Relaxed structures from a DFT study of CNH2 adsorbed on Rh(111)

They can include metastable forms and reference structures, such as a clean host or a free molecule. Learned potentials proposed many of the starting structures, and made any amorphous part.

A slab (CH2NRh64), relaxed in rev-vdW-DF2 with the first 32 atoms held:
68
Lattice="10.7803 0 0 -5.3901 9.336 0 0 0 22.5" pbc="T T F"
Rh 0 1.556 6
Rh 2.695 1.556 6
Rh 5.39 1.556 6
Rh 8.085 1.556 6
Rh -1.347 3.89 6
Rh 1.347 3.89 6
Rh 4.043 3.89 6
Rh 6.738 3.89 6
Rh -2.695 6.224 6
Rh 0 6.224 6
Rh 2.695 6.224 6
Rh 5.39 6.224 6
Rh -4.043 8.558 6
Rh -1.348 8.558 6
Rh 1.348 8.558 6
Rh 4.043 8.558 6
Rh 1.347 0.778 8.2
Rh 4.043 0.778 8.2
Rh 6.738 0.778 8.2
Rh 9.433 0.778 8.2
Rh 0 3.112 8.2
Rh 2.695 3.112 8.2
Rh 5.39 3.112 8.2
Rh 8.085 3.112 8.2
Rh -1.347 5.446 8.2
Rh 1.347 5.446 8.2
Rh 4.043 5.446 8.2
Rh 6.738 5.446 8.2
Rh -2.695 7.78 8.2
Rh 0 7.78 8.2
Rh 2.695 7.78 8.2
Rh 5.39 7.78 8.2
Rh 2.689 0.003 10.371
Rh 5.385 0 10.367
Rh 8.077 0.003 10.365
Rh 10.776 0.005 10.363
Rh -1.344 2.34 10.37
Rh 1.337 2.338 10.362
Rh 4.035 2.338 10.364
Rh 6.734 2.337 10.365
Rh -2.693 4.674 10.365
Rh -0.006 4.672 10.362
Rh 2.683 4.672 10.366
Rh 5.383 4.671 10.369
Rh -1.355 6.998 10.363
Rh 1.343 6.995 10.372
Rh 4.034 7.002 10.364
Rh 6.735 7.004 10.363
Rh -0.007 1.522 12.529
Rh 2.687 1.561 12.54
Rh 5.381 1.561 12.531
Rh 8.075 1.561 12.534
Rh 4.036 3.893 12.537
Rh 6.732 3.89 12.534
Rh 2.718 6.244 12.53
Rh 5.38 6.227 12.531
Rh -2.741 6.251 12.528
Rh -4.052 8.564 12.532
Rh -1.352 8.562 12.538
Rh 1.337 8.565 12.535
Rh 4.033 8.562 12.529
Rh -1.391 3.878 12.607
Rh 1.379 3.87 12.617
Rh -0.013 6.268 12.617
C 0.042 4.691 13.822
N -0.031 4.658 15.167
H 0.354 3.874 15.689
H -0.595 5.339 15.672

A slab (CH2NRh64), relaxed in rev-vdW-DF2 with the first 32 atoms held:
68
Lattice="10.7803 0 0 -5.3901 9.336 0 0 0 22.5" pbc="T T F"
Rh 0 1.556 6
Rh 2.695 1.556 6
Rh 5.39 1.556 6
Rh 8.085 1.556 6
Rh -1.347 3.89 6
Rh 1.347 3.89 6
Rh 4.043 3.89 6
Rh 6.738 3.89 6
Rh -2.695 6.224 6
Rh 0 6.224 6
Rh 2.695 6.224 6
Rh 5.39 6.224 6
Rh -4.043 8.558 6
Rh -1.348 8.558 6
Rh 1.348 8.558 6
Rh 4.043 8.558 6
Rh 1.347 0.778 8.2
Rh 4.043 0.778 8.2
Rh 6.738 0.778 8.2
Rh 9.433 0.778 8.2
Rh 0 3.112 8.2
Rh 2.695 3.112 8.2
Rh 5.39 3.112 8.2
Rh 8.085 3.112 8.2
Rh -1.347 5.446 8.2
Rh 1.347 5.446 8.2
Rh 4.043 5.446 8.2
Rh 6.738 5.446 8.2
Rh -2.695 7.78 8.2
Rh 0 7.78 8.2
Rh 2.695 7.78 8.2
Rh 5.39 7.78 8.2
Rh -0.002 0.006 10.366
Rh 5.378 0.007 10.367
Rh 8.077 0.005 10.36
Rh -1.35 2.339 10.365
Rh 1.347 2.341 10.376
Rh 4.034 2.339 10.367
Rh 6.726 2.341 10.367
Rh -0.011 4.675 10.352
Rh 2.689 4.665 10.376
Rh 5.389 4.673 10.357
Rh 8.077 4.675 10.368
Rh -1.357 7.006 10.368
Rh 1.342 7.002 10.365
Rh 4.036 7.001 10.366
Rh 6.733 7.005 10.369
Rh -2.7 9.335 10.357
Rh -0.049 1.546 12.536
Rh 5.415 1.542 12.54
Rh 8.075 1.564 12.528
Rh -1.351 3.895 12.529
Rh 6.716 3.895 12.53
Rh -2.705 6.23 12.536
Rh -0.006 6.225 12.529
Rh 5.375 6.221 12.53
Rh 2.679 6.272 12.536
Rh -4.047 8.573 12.531
Rh -1.363 8.575 12.53
Rh 1.336 8.563 12.528
Rh 4.038 8.561 12.529
Rh 2.676 1.548 12.632
Rh 1.312 3.911 12.633
Rh 4.04 3.912 12.63
C 2.744 3.085 13.879
N 2.686 3.124 15.221
H 2.179 2.41 15.742
H 3.042 3.928 15.735
